Relaxed crystal structures

Tb3Dy2Se6 (C2/m), relaxed in r2SCAN+rVV10:
{"group": "C2/m", "cell": {"a": 6.983, "b": 12.089, "c": 6.977, "beta": 109.53}, "sites": [["Tb", "2a", 0, 0, 0], ["Tb", "4g", 0, 0.3352, 0], ["Dy", "4h", 0, 0.1654, 0.5], ["Se", "4i", 0.2535, 0, 0.7422], ["Se", "8j", 0.2462, 0.3355, 0.7456]]}

Tb4Se3 (R-3m), relaxed in r2SCAN+rVV10:
{"group": "R-3m", "cell": {"a": 3.955, "c": 39.536}, "sites": [["Tb", "6c", 0, 0, 0.1306], ["Tb", "6c", 0, 0, 0.3787], ["Se", "3a", 0, 0, 0], ["Se", "6c", 0, 0, 0.2464]]}

DySe2 (P4/nmm), relaxed in r2SCAN+rVV10:
{"group": "P4/nmm", "origin": 2, "cell": {"a": 4.043, "c": 8.234}, "sites": [["Dy", "2c", 0.25, 0.25, 0.2729], ["Se", "2a", 0.75, 0.25, 0], ["Se", "2c", 0.25, 0.25, 0.6307]]}

Dy5Se7 (C2/m), relaxed in r2SCAN+rVV10:
{"group": "C2/m", "cell": {"a": 13.247, "b": 3.935, "c": 12.084, "beta": 104.54}, "sites": [["Dy", "2a", 0, 0, 0], ["Dy", "4i", 0.113, 0, 0.422], ["Dy", "4i", 0.2999, 0, 0.1877], ["Se", "2d", 0, 0.5, 0.5], ["Se", "4i", 0.0394, 0, 0.7845], ["Se", "4i", 0.2583, 0, 0.6481], ["Se", "4i", 0.3403, 0, 0.9492]]}

Tb4Se5 (I4/m), relaxed in r2SCAN+rVV10:
{"group": "I4/m", "cell": {"a": 9.024, "c": 5.719}, "sites": [["Tb", "8h", 0.1008, 0.2964, 0], ["Se", "2a", 0, 0, 0], ["Se", "8h", 0.2029, 0.5968, 0]]}

Tb5Se4 (R-3m), relaxed in r2SCAN+rVV10:
{"group": "R-3m", "cell": {"a": 3.958, "c": 49.984}, "sites": [["Tb", "3a", 0, 0, 0], ["Tb", "6c", 0, 0, 0.195], ["Tb", "6c", 0, 0, 0.4029], ["Se", "6c", 0, 0, 0.1031], ["Se", "6c", 0, 0, 0.2988]]}

Dy3Se2 (R-3m), relaxed in r2SCAN+rVV10:
{"group": "R-3m", "cell": {"a": 3.891, "c": 29.456}, "sites": [["Dy", "3a", 0, 0, 0], ["Dy", "6c", 0, 0, 0.2136], ["Se", "6c", 0, 0, 0.392]]}
